Relaxed structures from a DFT study of a 4-layer stack of WSe2 in AbA BcB CaC AbA stacking; sites lettered from the bottom, anions in capitals

They can include metastable forms, forms that only their symmetry keeps from distorting, and reference structures, such as a clean host or a free molecule. Many lattices were held, and may come from another functional.

A free-standing sheet (8 Se and 4 W atoms), relaxed in optB86b-vdW:
12
Lattice="2.855 -1.6483 0 2.855 1.6483 0 0 0 38" pbc="T T F"
Se 0 0 7.451
W 1.903 0 9.137
Se 0 0 10.827
Se 1.903 0 14.024
W 3.807 0 15.712
Se 1.903 0 17.401
Se 3.807 0 20.599
W 0 0 22.287
Se 3.807 0 23.976
Se 0 0 27.174
W 1.903 0 28.863
Se 0 0 30.55
